Relaxed structures: ScAsO3

In ScAsO3, a fraction x of the As atoms was replaced by P. Every composition used one cell of 10 atoms with 2 of these sites, and the atoms and the lattice relaxed.

ScAsO3 (R3m), relaxed in PBEsol (VASP):
{"group": "R3m", "cell": {"a": 5.741, "c": 7.571}, "sites": [["As", "3a", 0, 0, 0.3644], ["O", "9b", 0.185, 0.37, 0.8886], ["Sc", "3a", 0, 0, 0.9986]]}

ScAsO3 (R3m), relaxed in SOGGA11 (VASP):
{"group": "R3m", "cell": {"a": 5.828, "c": 8.132}, "sites": [["As", "3a", 0, 0, 0.3483], ["O", "9b", 0.1841, 0.3683, 0.8926], ["Sc", "3a", 0, 0, 0.0028]]}

ScAsO3 (R3m), relaxed in WC (GPAW):
{"group": "R3m", "cell": {"a": 5.734, "c": 7.569}, "sites": [["As", "3a", 0, 0, 0.3646], ["O", "9b", 0.1846, 0.3693, 0.8882], ["Sc", "3a", 0, 0, 0.9994]]}

ScAsO3 (R3m), relaxed in rSCAN (GPAW):
{"group": "R3m", "cell": {"a": 5.739, "c": 7.598}, "sites": [["As", "3a", 0, 0, 0.3623], ["O", "9b", 0.1852, 0.3705, 0.8893], ["Sc", "3a", 0, 0, 0.9985]]}

Sc2AsPO6 (R3m), relaxed in PBEsol (VASP):
{"group": "R3m", "cell": {"a": 5.698, "c": 15.211}, "sites": [["As", "3a", 0, 0, 0.6823], ["O", "9b", 0.0372, 0.5186, 0.2777], ["O", "9b", 0.0476, 0.5238, 0.7811], ["P", "3a", 0, 0, 0.1723], ["Sc", "3a", 0, 0, 0.5013], ["Sc", "3a", 0, 0, 0.9964]]}

Sc2AsPO6 (R3m), relaxed in SOGGA11 (VASP):
{"group": "R3m", "cell": {"a": 5.761, "c": 16.405}, "sites": [["As", "3a", 0, 0, 0.3258], ["O", "9b", 0.184, 0.368, 0.0538], ["O", "9b", 0.1902, 0.3804, 0.5508], ["P", "3a", 0, 0, 0.8344], ["Sc", "3a", 0, 0, 0.0009], ["Sc", "3a", 0, 0, 0.496]]}

Sc2AsPO6 (R3m), relaxed in WC (GPAW):
{"group": "R3m", "cell": {"a": 5.694, "c": 15.208}, "sites": [["As", "3a", 0, 0, 0.6824], ["O", "9b", 0.0364, 0.5182, 0.2776], ["O", "9b", 0.0465, 0.5232, 0.7808], ["P", "3a", 0, 0, 0.1726], ["Sc", "3a", 0, 0, 0.5018], ["Sc", "3a", 0, 0, 0.9968]]}

Sc2AsPO6 (R3m), relaxed in rSCAN (GPAW):
{"group": "R3m", "cell": {"a": 5.696, "c": 15.263}, "sites": [["As", "3a", 0, 0, 0.6814], ["O", "9b", 0.0376, 0.5188, 0.2781], ["O", "9b", 0.0476, 0.5238, 0.7812], ["P", "3a", 0, 0, 0.1717], ["Sc", "3a", 0, 0, 0.5014], ["Sc", "3a", 0, 0, 0.9963]]}

ScPO3 (R3m), relaxed in HSE06 (VASP):
{"group": "R3m", "cell": {"a": 5.636, "c": 7.786}, "sites": [["O", "9b", 0.1908, 0.3816, 0.8966], ["P", "3a", 0, 0, 0.3403], ["Sc", "3a", 0, 0, 0.9986]]}

ScPO3 (R3m), relaxed in PBEsol (VASP):
{"group": "R3m", "cell": {"a": 5.651, "c": 7.631}, "sites": [["O", "9b", 0.1904, 0.3808, 0.8958], ["P", "3a", 0, 0, 0.345], ["Sc", "3a", 0, 0, 0.9964]]}

ScPO3 (R3m), relaxed in SOGGA11 (VASP):
{"group": "R3m", "cell": {"a": 5.682, "c": 8.319}, "sites": [["O", "9b", 0.1894, 0.3788, 0.8985], ["P", "3a", 0, 0, 0.3307], ["Sc", "3a", 0, 0, 0.0028]]}

ScPO3 (R3m), relaxed in WC (GPAW):
{"group": "R3m", "cell": {"a": 5.648, "c": 7.638}, "sites": [["O", "9b", 0.1898, 0.3796, 0.8953], ["P", "3a", 0, 0, 0.3455], ["Sc", "3a", 0, 0, 0.9975]]}

ScPO3 (R3m), relaxed in rSCAN (GPAW):
{"group": "R3m", "cell": {"a": 5.647, "c": 7.669}, "sites": [["O", "9b", 0.1903, 0.3806, 0.8961], ["P", "3a", 0, 0, 0.3438], ["Sc", "3a", 0, 0, 0.9968]]}
